Relaxed point defects in TiNiPt2 (P4/mmm)

Each is one defect in a periodic cell, named by the atoms that it adds and removes. Nearby atoms may have rearranged, and its site needn't be the most stable one. Unless it was free, the lattice is the bulk crystal's, which may come from another functional.

One Ni vacancy (Ni15Pt32Ti16), relaxed in r2SCAN:
63
Lattice="0 -7.7277 7.4521 -7.7277 0 7.4521 -15.4554 -15.4554 14.9042" pbc="T T T"
Ti -3.858 -3.858 3.727
Ti -0.006 -3.858 3.725
Ni -1.932 -1.932 3.726
Ti -3.858 -0.006 3.725
Pt -3.862 -5.796 5.589
Pt -5.796 -3.862 5.589
Ti -7.726 -7.726 7.452
Ti -3.865 -7.726 7.452
Ni -5.796 -5.796 7.452
Ti -7.726 -3.865 7.452
Ti -3.865 -3.865 7.452
Pt -5.796 -7.73 9.316
Pt -1.928 -7.727 9.31
Pt -7.73 -5.796 9.316
Pt -7.727 -1.928 9.31
Ti -11.586 -11.586 11.177
Ti -7.733 -11.586 11.179
Ni -9.66 -9.66 11.178
Ni -5.796 -9.66 11.178
Ti -11.586 -7.733 11.179
Ti -7.733 -7.733 11.177
Ni -9.66 -5.796 11.178
Pt -11.598 -13.523 13.043
Pt -7.73 -13.523 13.041
Pt -13.523 -11.598 13.043
Pt -9.663 -11.592 13.046
Pt -11.592 -9.663 13.046
Pt -7.727 -9.656 13.046
Pt -13.523 -7.73 13.041
Pt -9.656 -7.727 13.046
Ti -15.426 -15.426 14.904
Ti -11.621 -15.426 14.904
Ni -9.682 -13.523 14.904
Ti -15.426 -11.621 14.904
Ti -11.621 -11.621 14.904
Ni -13.523 -9.682 14.904
Ni -9.66 -9.66 14.904
Pt -9.663 -15.455 16.762
Pt -13.523 -15.449 16.765
Pt -15.449 -13.523 16.765
Pt -11.598 -13.523 16.765
Pt -13.523 -11.598 16.765
Pt -9.663 -11.592 16.762
Pt -15.455 -9.663 16.762
Pt -11.592 -9.663 16.762
Ni -13.523 -17.387 18.63
Ti -15.461 -15.461 18.631
Ni -17.387 -13.523 18.63
Ni -13.523 -13.523 18.615
Pt -15.449 -21.251 20.495
Pt -17.384 -19.32 20.498
Pt -19.32 -17.384 20.498
Pt -15.455 -17.391 20.498
Pt -17.391 -15.455 20.498
Pt -21.251 -15.449 20.495
Ni -17.365 -21.251 22.356
Ni -21.251 -17.365 22.356
Ni -17.387 -17.387 22.356
Pt -19.317 -21.251 24.22
Pt -21.251 -19.317 24.22
Pt -17.384 -19.32 24.214
Pt -19.32 -17.384 24.214
Ni -21.251 -21.251 26.098
